Relaxed structures: YPt2B2C

One point defect at a time was put into YPt2B2C: C vacancy; C interstitial. The perfect cell has 30 atoms. Its lattice was held, and the atoms relaxed.

YPt2B2C (I4/mmm), relaxed in vdW-DF2 (VASP):
{"group": "I4/mmm", "cell": {"a": 3.906, "c": 10.899}, "sites": [["B", "4e", 0, 0, 0.3661], ["C", "2b", 0, 0, 0.5], ["Pt", "4d", 0, 0.5, 0.25], ["Y", "2a", 0, 0, 0]]}

A neutral C vacancy in YPt2B2C (I4/mmm), 30-atom cell, relaxed in r2SCAN (our DFT code):
{"group": "I4/m", "cell": {"a": 8.449, "c": 10.795}, "sites": [["B", "4e", 0, 0, 0.3568], ["B", "16i", 0.0965, 0.7028, 0.1366], ["C", "8h", 0.0926, 0.706, 0], ["Pt", "4d", 0, 0.5, 0.25], ["Pt", "16i", 0.1, 0.1997, 0.2592], ["Y", "2a", 0, 0, 0], ["Y", "8h", 0.1056, 0.6925, 0.5]]}

A neutral C vacancy in YPt2B2C (I4/mmm), 30-atom cell, relaxed in PBEsol (our DFT code):
{"group": "I4/m", "cell": {"a": 8.4, "c": 10.748}, "sites": [["B", "4e", 0, 0, 0.3624], ["B", "16i", 0.0962, 0.7039, 0.1376], ["C", "8h", 0.0925, 0.7065, 0], ["Pt", "4d", 0, 0.5, 0.25], ["Pt", "16i", 0.1, 0.1993, 0.2603], ["Y", "2a", 0, 0, 0], ["Y", "8h", 0.1065, 0.6918, 0.5]]}

A neutral C vacancy in YPt2B2C (I4/mmm), 30-atom cell, relaxed in vdW-DF2 (VASP):
{"group": "I4/m", "cell": {"a": 8.734, "c": 10.899}, "sites": [["B", "4e", 0, 0, 0.356], ["B", "16i", 0.0963, 0.7008, 0.1339], ["C", "8h", 0.0885, 0.7103, 0], ["Pt", "4d", 0, 0.5, 0.25], ["Pt", "16i", 0.1, 0.2001, 0.2648], ["Y", "2a", 0, 0, 0], ["Y", "8h", 0.1075, 0.692, 0.5]]}

A neutral C interstitial in YPt2B2C (I4/mmm), 30-atom cell, relaxed in r2SCAN (our DFT code):
{"group": "I4/m", "cell": {"a": 8.449, "c": 10.795}, "sites": [["B", "4e", 0, 0, 0.3078], ["B", "16i", 0.1018, 0.692, 0.1343], ["C", "4e", 0, 0, 0.4405], ["C", "8h", 0.117, 0.6856, 0], ["Pt", "4d", 0, 0.5, 0.25], ["Pt", "16i", 0.103, 0.2055, 0.2284], ["Y", "2a", 0, 0, 0], ["Y", "8h", 0.0966, 0.7004, 0.5]]}

A neutral C interstitial in YPt2B2C (I4/mmm), 30-atom cell, relaxed in PBEsol (our DFT code):
{"group": "I4/m", "cell": {"a": 8.4, "c": 10.748}, "sites": [["B", "4e", 0, 0, 0.3065], ["B", "16i", 0.1029, 0.6916, 0.1353], ["C", "4e", 0, 0, 0.4401], ["C", "8h", 0.1161, 0.6865, 0], ["Pt", "4d", 0, 0.5, 0.25], ["Pt", "16i", 0.1028, 0.2057, 0.2289], ["Y", "2a", 0, 0, 0], ["Y", "8h", 0.0961, 0.7007, 0.5]]}

A neutral C interstitial in YPt2B2C (I4/mmm), 30-atom cell, relaxed in vdW-DF2 (VASP):
{"group": "I4/m", "cell": {"a": 8.734, "c": 10.899}, "sites": [["B", "4e", 0, 0, 0.3087], ["B", "16i", 0.1001, 0.692, 0.132], ["C", "4e", 0, 0, 0.4404], ["C", "8h", 0.1196, 0.6796, 0], ["Pt", "4d", 0, 0.5, 0.25], ["Pt", "16i", 0.1033, 0.2053, 0.2244], ["Y", "2a", 0, 0, 0], ["Y", "8h", 0.0963, 0.7042, 0.5]]}
